Relaxed structures from a DFT study of N on O's site in a stack of monoclinic ZrO2(010) between TiN(001) electrodes with 5.5 more O per nm²

They can include metastable forms and reference structures, such as a clean host or a free molecule. Learned potentials proposed many of the starting structures, and made any amorphous part.

A periodic cell (N61O123Ti60Zr56), relaxed in HSE06:
300
Lattice="10.6607 0 0 3.6445 10.1684 0 0.5174 -0.2549 30.6042" pbc="T T T"
Ti 5.811 7.673 0.044
N 11.16 2.303 0.148
Ti 9.86 6.65 0.075
N 6.146 9.848 0.112
N 8.912 0.414 0.202
N 4.842 1.307 0.174
N 7.196 3.045 0.19
N 3.035 3.912 0.214
N 5.385 5.628 0.206
N 11.944 6.402 0.161
N 7.839 7.237 0.246
N 3.662 8.128 0.222
N 10.213 8.935 0.236
N 9.537 4.701 0.265
N 0.356 0.073 2.236
Ti 8.94 0.51 2.21
N 6.857 0.934 2.201
Ti 4.801 1.348 2.179
N 2.721 1.755 2.211
Ti 11.278 2.164 2.152
N 9.229 2.608 2.213
Ti 7.203 3.018 2.243
N 5.098 3.467 2.181
N 11.631 4.302 2.169
N 7.483 5.144 2.237
N 3.342 6.039 2.19
N 9.894 6.811 2.226
N 5.736 7.732 2.206
Ti 3.665 8.23 2.195
N 12.27 8.534 2.2
N 8.125 9.393 2.172
Ti 6.06 9.911 2.178
Ti 2.99 3.808 2.255
Ti 9.589 4.654 2.284
Ti 5.372 5.587 2.303
Ti 11.966 6.409 2.272
Ti 7.832 7.245 2.31
Ti 10.201 8.991 2.292
N 8.928 0.496 4.338
Ti 6.882 0.894 4.348
N 4.786 1.34 4.323
Ti 2.712 1.762 4.343
N 11.325 2.174 4.318
Ti 9.261 2.555 4.348
N 7.171 3.038 4.332
Ti 5.079 3.496 4.322
N 3.044 3.873 4.333
Ti 11.666 4.24 4.307
N 9.563 4.715 4.349
Ti 7.462 5.177 4.337
Ti 3.379 5.985 4.299
N 11.944 6.416 4.335
Ti 9.857 6.865 4.336
Ti 5.753 7.691 4.309
Ti 8.15 9.364 4.297
N 6.047 9.823 4.323
Ti 0.308 0.123 4.37
N 5.425 5.594 4.354
N 7.806 7.274 4.371
N 3.663 8.134 4.351
Ti 12.237 8.594 4.351
N 10.191 8.962 4.358
Ti 8.903 0.542 6.433
N 2.734 1.748 6.419
Ti 7.221 3.038 6.404
N 5.126 3.471 6.437
Ti 3.013 3.878 6.423
Ti 9.604 4.674 6.409
Ti 5.387 5.631 6.405
Ti 11.982 6.376 6.406
Ti 7.804 7.292 6.434
Ti 10.146 8.969 6.431
N 8.105 9.397 6.447
N 0.303 0.079 6.471
N 6.851 0.93 6.492
Ti 4.787 1.3 6.474
Ti 11.302 2.216 6.455
N 9.249 2.609 6.471
N 11.643 4.293 6.491
N 7.505 5.139 6.457
N 3.349 6.017 6.471
N 9.888 6.808 6.467
N 5.719 7.723 6.495
Ti 3.667 8.095 6.462
N 12.263 8.546 6.485
Ti 6.071 9.813 6.515
N 4.838 1.495 8.395
N 11.334 2.165 8.445
N 3.104 3.839 8.401
N 9.57 4.675 8.448
N 5.431 5.589 8.43
N 11.956 6.448 8.421
N 5.856 9.876 8.426
N 7.192 3.034 8.502
N 7.866 7.226 8.502
N 3.639 8.099 8.539
N 10.187 8.904 8.462
N 8.881 0.569 8.567
Ti 5.105 3.509 8.594
Ti 0.257 0.21 8.743
Ti 6.892 1.035 8.698
Ti 7.45 5.146 8.729
Ti 9.966 6.624 8.696
Ti 12.222 8.489 8.694
Ti 5.636 7.705 8.792
Ti 3.314 5.969 8.93
Ti 2.909 1.546 9.042
Ti 11.757 4.187 8.96
Ti 9.287 2.708 9.06
Ti 8.35 9.042 9.11
O 3.79 0.268 10.212
O 2.126 5.05 10.319
O 5.058 3.458 10.54
O 10.645 3.54 10.468
O 7.507 5.048 10.519
O 10.171 6.219 10.508
O 6.079 8.09 10.477
O 12.032 8.609 10.547
O 10.68 0.542 10.603
O 6.752 0.845 10.584
O 2.41 2.336 10.612
O 4.245 6.21 10.601
O 8.94 8.535 10.755
O 8.52 2.531 10.929
Zr 8.749 0.302 11.518
Zr 3.572 4.52 11.643
Zr 9.158 4.643 11.6
Zr 6.405 2.542 11.875
Zr 11.544 2.148 11.976
Zr 10.691 7.543 12.036
Zr 7.933 9.791 11.984
Zr 5.269 7.267 12.152
O 4.87 1.329 12.78
O 9.08 6.294 12.821
O 10.02 1.125 12.951
O 2.303 3.559 13.034
O 3.797 6.06 12.998
O 12.075 8.939 13.041
O 10.35 3.616 13.107
O 5.025 3.701 13.138
O 7.683 3.725 13.097
O 6.776 8.634 13.141
O 2.126 0.99 13.176
O 7.454 1.153 13.153
O 4.187 8.592 13.178
O 9.435 8.829 13.241
N 11.716 6.312 13.266
O 6.427 6.206 13.407
Zr 13.296 7.384 14.091
Zr 3.59 2.303 14.171
Zr 8.933 2.354 14.197
Zr 8.067 7.316 14.226
Zr 6.247 4.579 14.638
Zr 11.605 4.701 14.554
Zr 5.375 9.63 14.604
Zr 10.774 9.71 14.641
O 3.477 0.572 15.283
O 8.75 0.662 15.393
O 2.566 5.73 15.397
O 7.929 5.673 15.406
O 2.179 3.203 15.682
O 4.808 3.217 15.671
O 7.474 3.2 15.73
O 10.147 3.247 15.683
O 3.949 8.33 15.717
O 6.605 8.3 15.741
O 9.291 8.301 15.722
O 11.943 8.342 15.71
O 0.797 0.646 15.982
O 6.099 0.646 16.004
O 10.594 5.715 16.044
O 5.274 5.689 16.063
Zr 3.57 4.617 16.76
Zr 8.935 4.598 16.806
Zr 8.061 9.684 16.77
Zr 13.406 9.697 16.768
Zr 6.203 2.316 17.225
Zr 11.552 2.333 17.186
Zr 5.339 7.404 17.223
Zr 10.686 7.404 17.22
O 4.493 1.232 17.923
O 9.853 1.244 17.935
O 3.646 6.318 17.949
O 8.992 6.318 17.958
O 2.32 3.7 18.254
O 4.991 3.692 18.34
O 7.658 3.691 18.287
O 10.33 3.702 18.334
O 6.803 8.78 18.271
O 9.468 8.792 18.343
O 12.138 8.781 18.259
O 4.136 8.793 18.351
O 1.837 1.235 18.648
O 7.163 1.228 18.664
O 6.306 6.319 18.687
O 11.641 6.322 18.684
Zr 3.538 2.311 19.37
Zr 8.884 2.301 19.374
Zr 8.019 7.393 19.384
Zr 13.355 7.4 19.382
Zr 6.254 4.604 19.83
Zr 11.584 4.607 19.821
Zr 5.404 9.695 19.823
Zr 10.73 9.687 19.825
O 3.476 0.596 20.53
O 8.801 0.595 20.536
O 2.639 5.677 20.541
O 7.968 5.674 20.543
O 2.139 3.218 20.935
O 4.803 3.213 20.879
O 10.128 3.215 20.869
O 3.957 8.295 20.885
O 6.615 8.305 20.947
O 9.285 8.292 20.88
O 11.949 8.3 20.935
O 7.469 3.221 20.972
O 0.787 0.605 21.261
O 6.137 0.589 21.281
O 5.307 5.67 21.302
O 10.626 5.668 21.29
Zr 3.587 4.594 21.989
Zr 8.914 4.584 22
Zr 8.059 9.676 21.988
Zr 13.403 9.686 21.981
Zr 6.196 2.318 22.431
Zr 11.524 2.331 22.419
Zr 5.355 7.39 22.441
Zr 10.679 7.391 22.412
O 4.502 1.214 23.145
O 8.963 6.308 23.148
O 9.824 1.222 23.18
O 3.641 6.301 23.158
O 2.319 3.71 23.488
O 7.667 3.698 23.549
O 10.325 3.704 23.532
O 6.791 8.749 23.489
O 4.115 8.765 23.529
O 9.457 8.768 23.524
O 12.12 8.778 23.465
O 4.995 3.683 23.564
O 1.836 1.226 23.807
O 7.178 1.251 23.865
O 6.286 6.29 23.926
O 11.643 6.31 23.88
Zr 3.523 2.301 24.571
Zr 8.897 2.317 24.622
Zr 7.993 7.342 24.586
Zr 13.322 7.361 24.577
Zr 5.335 9.724 25.015
Zr 10.71 9.704 24.954
Zr 6.275 4.568 25.102
Zr 11.594 4.621 25.072
O 3.348 0.611 25.728
O 7.918 5.711 25.832
O 8.66 0.688 25.863
O 2.608 5.68 25.875
O 10.195 3.278 26.05
O 3.857 8.293 26.049
O 4.807 3.141 26.094
O 2.171 3.179 26.139
O 9.235 8.273 26.068
O 11.905 8.382 26.092
O 6.509 8.348 26.215
O 5.908 0.536 26.324
O 11.27 0.657 26.319
O 7.503 3.241 26.321
O 10.563 5.817 26.424
O 5.194 5.603 26.476
Zr 7.958 9.633 27.147
Zr 13.334 9.661 27.214
Zr 3.587 4.438 27.274
Zr 9.063 4.658 27.27
Zr 6.182 2.126 27.549
Zr 5.123 7.329 27.534
Zr 11.553 2.262 27.628
Zr 10.606 7.626 27.593
O 4.425 1.064 28.381
O 4.208 8.938 28.475
O 10.04 3.323 28.584
O 2.053 3.794 28.639
O 12.254 8.404 28.644
O 2.038 0.884 28.729
O 7.387 1.017 28.723
O 10.186 0.976 28.674
O 5.257 3.48 28.732
O 3.891 5.993 28.673
O 9.136 8.745 28.657
O 7.807 4.83 28.803
O 10.181 6.178 28.845
O 6.527 7.556 28.846
Ti 0.689 -0.053 29.908
Ti 3.414 1.166 30.041
Ti 9.784 2.495 30.276
Ti 7.368 0.812 30.497
Ti 12.314 4.012 30.524
Ti 5.494 3.389 30.601
Ti 7.937 4.911 30.562
Ti 3.868 5.902 30.585
Ti 12.636 8.313 30.56
Ti 8.812 8.947 30.576

A periodic cell (N61O123Ti60Zr56), relaxed in HSE06:
300
Lattice="10.6607 0 0 3.6445 10.1684 0 0.5174 -0.2549 30.6042" pbc="T T T"
Ti 4.963 3.619 0.005
Ti 5.789 7.652 0.033
N 11.134 2.283 0.141
N 11.921 6.381 0.149
Ti 9.84 6.63 0.058
N 6.119 9.837 0.097
N 8.899 0.394 0.192
N 4.831 1.284 0.155
N 7.181 3.019 0.18
N 3.017 3.883 0.197
N 5.369 5.607 0.195
N 7.822 7.215 0.233
N 3.643 8.108 0.211
N 10.198 8.91 0.219
N 9.517 4.685 0.256
N 8.108 9.365 2.14
N 0.337 0.044 2.222
Ti 8.918 0.514 2.186
N 6.849 0.908 2.182
Ti 4.783 1.297 2.185
N 2.703 1.732 2.191
Ti 11.262 2.16 2.151
N 9.208 2.582 2.22
Ti 7.187 2.971 2.223
N 5.077 3.45 2.16
Ti 2.978 3.775 2.233
N 11.61 4.281 2.152
N 7.461 5.123 2.227
N 3.323 6.016 2.176
Ti 11.938 6.364 2.241
N 9.877 6.788 2.209
N 5.713 7.71 2.188
Ti 3.647 8.207 2.177
N 12.257 8.507 2.185
Ti 6.047 9.89 2.162
Ti 9.553 4.618 2.261
Ti 5.363 5.568 2.29
Ti 7.822 7.253 2.288
Ti 10.188 8.978 2.268
Ti 0.289 0.08 4.346
N 8.913 0.465 4.308
Ti 6.877 0.852 4.334
N 4.769 1.312 4.296
Ti 2.677 1.741 4.32
N 11.308 2.143 4.301
N 7.143 3.018 4.307
Ti 5.058 3.487 4.29
N 3.025 3.85 4.327
Ti 11.663 4.22 4.279
N 9.543 4.7 4.325
Ti 7.424 5.168 4.313
Ti 3.354 5.967 4.279
N 11.927 6.397 4.328
Ti 9.852 6.82 4.324
Ti 5.722 7.643 4.29
N 3.644 8.103 4.339
Ti 12.229 8.559 4.327
N 10.173 8.926 4.33
Ti 8.122 9.324 4.263
N 6.029 9.795 4.296
Ti 9.248 2.547 4.4
N 5.393 5.565 4.351
N 7.789 7.24 4.353
N 0.292 0.035 6.444
Ti 8.901 0.451 6.396
N 6.835 0.899 6.446
Ti 4.75 1.23 6.383
N 2.725 1.698 6.417
Ti 11.351 2.182 6.415
Ti 7.105 3.054 6.37
N 5.106 3.427 6.405
N 11.622 4.275 6.39
Ti 9.613 4.71 6.396
N 7.458 5.107 6.426
Ti 5.348 5.604 6.41
Ti 7.777 7.281 6.416
N 12.239 8.545 6.44
Ti 10.117 8.92 6.394
N 8.086 9.354 6.397
Ti 6.041 9.75 6.441
N 9.213 2.592 6.484
Ti 2.995 3.87 6.451
N 3.328 5.981 6.467
Ti 11.974 6.35 6.474
N 9.864 6.788 6.454
N 5.702 7.676 6.475
Ti 3.655 8.059 6.474
N 4.844 1.322 8.367
N 11.281 2.064 8.408
Ti 9.164 2.655 8.445
N 7.151 3.013 8.443
N 3.132 3.723 8.399
N 9.47 4.674 8.436
N 11.921 6.605 8.397
N 10.159 8.944 8.445
N 5.92 9.784 8.403
N 8.881 0.487 8.522
N 5.362 5.586 8.488
N 7.861 7.203 8.489
N 3.648 8.06 8.548
Ti 6.841 0.953 8.681
Ti 5.119 3.434 8.688
Ti 9.919 6.528 8.685
Ti 12.151 8.522 8.697
Ti 10.858 0.163 8.797
Ti 7.407 5.101 8.767
Ti 5.693 7.712 8.773
Ti 2.989 1.362 8.919
Ti 3.369 5.991 9.013
Ti 8.327 9.039 9.143
Ti 12.057 3.632 9.399
O 3.748 0.289 10.303
O 2.199 5.142 10.29
O 2.232 2.323 10.447
O 5.114 3.306 10.465
O 10.137 6.201 10.523
O 6.174 8.068 10.454
O 10.661 0.498 10.635
O 6.745 0.854 10.578
O 7.498 4.979 10.554
O 11.976 8.642 10.566
O 10.788 3.59 10.77
O 4.186 6.358 10.799
O 8.978 8.54 10.762
O 8.508 2.501 11.12
Zr 8.721 0.369 11.543
Zr 9.172 4.565 11.624
Zr 6.416 2.611 11.854
Zr 10.784 7.483 12.008
Zr 8.045 9.832 12.02
Zr 11.501 2.082 12.069
Zr 3.138 5.067 12.091
Zr 5.397 7.366 12.187
O 4.962 1.362 12.851
O 10.03 1.089 13.034
O 9.354 6.209 12.974
N 12.139 6.154 12.991
O 2.229 0.979 13.144
O 2.247 3.495 13.094
O 4.941 3.81 13.117
O 12.112 8.883 13.098
O 7.472 1.134 13.198
O 10.328 3.586 13.234
O 7.653 3.758 13.167
O 4.27 8.707 13.194
O 6.889 8.675 13.174
O 9.536 8.782 13.224
O 6.623 6.226 13.31
O 4.096 6.24 13.381
Zr 3.651 2.345 14.135
Zr 8.899 2.378 14.24
Zr 8.169 7.305 14.225
Zr 13.384 7.532 14.173
Zr 6.215 4.653 14.603
Zr 11.598 4.697 14.603
Zr 5.438 9.697 14.637
Zr 10.79 9.742 14.661
O 3.498 0.645 15.319
O 8.746 0.694 15.455
O 7.887 5.736 15.46
O 2.51 5.802 15.45
O 2.138 3.29 15.695
O 4.792 3.272 15.674
O 7.449 3.26 15.736
O 3.979 8.387 15.743
O 9.322 8.355 15.729
O 11.973 8.362 15.721
O 10.129 3.282 15.751
O 6.635 8.35 15.758
O 0.812 0.7 15.997
O 6.105 0.69 16.009
O 10.55 5.793 15.963
O 5.262 5.748 16.061
Zr 8.913 4.639 16.816
Zr 3.565 4.678 16.766
Zr 8.08 9.724 16.781
Zr 13.43 9.75 16.811
Zr 6.204 2.362 17.23
Zr 11.558 2.38 17.215
Zr 5.372 7.44 17.239
Zr 10.706 7.438 17.235
O 4.513 1.265 17.944
O 9.88 1.276 17.975
O 9.03 6.349 17.978
O 3.678 6.357 17.975
O 2.331 3.735 18.266
O 4.998 3.732 18.347
O 7.663 3.728 18.296
O 6.827 8.814 18.289
O 9.493 8.822 18.346
O 12.156 8.815 18.271
O 10.334 3.748 18.357
O 4.159 8.83 18.364
O 1.855 1.268 18.659
O 7.179 1.266 18.663
O 6.338 6.346 18.684
O 11.671 6.343 18.664
Zr 3.55 2.346 19.379
Zr 8.887 2.342 19.393
Zr 8.038 7.425 19.396
Zr 13.372 7.433 19.396
Zr 6.26 4.638 19.839
Zr 11.592 4.641 19.835
Zr 5.419 9.731 19.838
Zr 10.741 9.729 19.833
O 3.482 0.632 20.547
O 8.804 0.633 20.551
O 2.641 5.715 20.556
O 7.972 5.707 20.556
O 4.81 3.245 20.886
O 10.135 3.246 20.884
O 2.145 3.252 20.942
O 3.968 8.326 20.895
O 9.296 8.326 20.884
O 11.957 8.334 20.938
O 7.475 3.253 20.975
O 6.627 8.334 20.956
O 0.79 0.637 21.265
O 6.14 0.623 21.282
O 5.307 5.705 21.299
O 10.626 5.706 21.285
Zr 3.593 4.621 21.997
Zr 8.92 4.614 22.01
Zr 8.067 9.703 21.997
Zr 13.41 9.714 21.99
Zr 6.202 2.346 22.438
Zr 11.529 2.359 22.427
Zr 5.362 7.418 22.449
Zr 10.687 7.423 22.418
O 4.513 1.238 23.153
O 9.833 1.247 23.19
O 3.652 6.325 23.166
O 8.974 6.335 23.157
O 2.324 3.732 23.491
O 10.328 3.732 23.535
O 4.12 8.79 23.531
O 6.797 8.772 23.496
O 9.462 8.795 23.523
O 12.126 8.801 23.469
O 4.999 3.71 23.564
O 7.672 3.723 23.551
O 1.841 1.247 23.807
O 7.187 1.274 23.864
O 6.294 6.31 23.925
O 11.65 6.33 23.875
Zr 3.525 2.322 24.573
Zr 8.901 2.341 24.629
Zr 7.996 7.362 24.591
Zr 13.323 7.378 24.581
Zr 5.335 9.745 25.018
Zr 10.713 9.728 24.958
Zr 6.278 4.587 25.105
Zr 11.599 4.643 25.076
O 3.344 0.632 25.728
O 7.918 5.733 25.84
O 8.661 0.708 25.867
O 2.609 5.697 25.876
O 10.2 3.301 26.05
O 3.853 8.312 26.049
O 2.174 3.192 26.137
O 4.812 3.153 26.09
O 9.239 8.295 26.063
O 11.901 8.402 26.093
O 6.506 8.367 26.218
O 5.905 0.56 26.316
O 11.263 0.672 26.319
O 7.506 3.257 26.314
O 10.563 5.841 26.415
O 5.19 5.614 26.471
Zr 7.959 9.656 27.141
Zr 13.328 9.675 27.218
Zr 3.588 4.438 27.282
Zr 9.066 4.677 27.275
Zr 6.185 2.146 27.549
Zr 5.115 7.337 27.527
Zr 11.554 2.273 27.626
Zr 10.6 7.636 27.589
O 4.423 1.079 28.374
O 4.205 8.945 28.475
O 10.031 3.32 28.572
O 2.042 3.797 28.631
O 12.253 8.396 28.637
O 9.121 8.744 28.648
O 2.038 0.884 28.724
O 7.385 1.004 28.705
O 10.186 0.984 28.682
O 5.242 3.487 28.721
O 3.881 5.996 28.667
O 7.792 4.805 28.799
O 10.151 6.17 28.825
O 6.518 7.532 28.839
Ti 0.703 -0.063 29.918
Ti 3.41 1.166 30.038
Ti 9.769 2.453 30.241
Ti 7.344 0.789 30.479
Ti 12.294 3.993 30.53
Ti 7.914 4.891 30.557
Ti 3.86 5.875 30.574
Ti 12.629 8.295 30.552
Ti 8.789 8.935 30.568
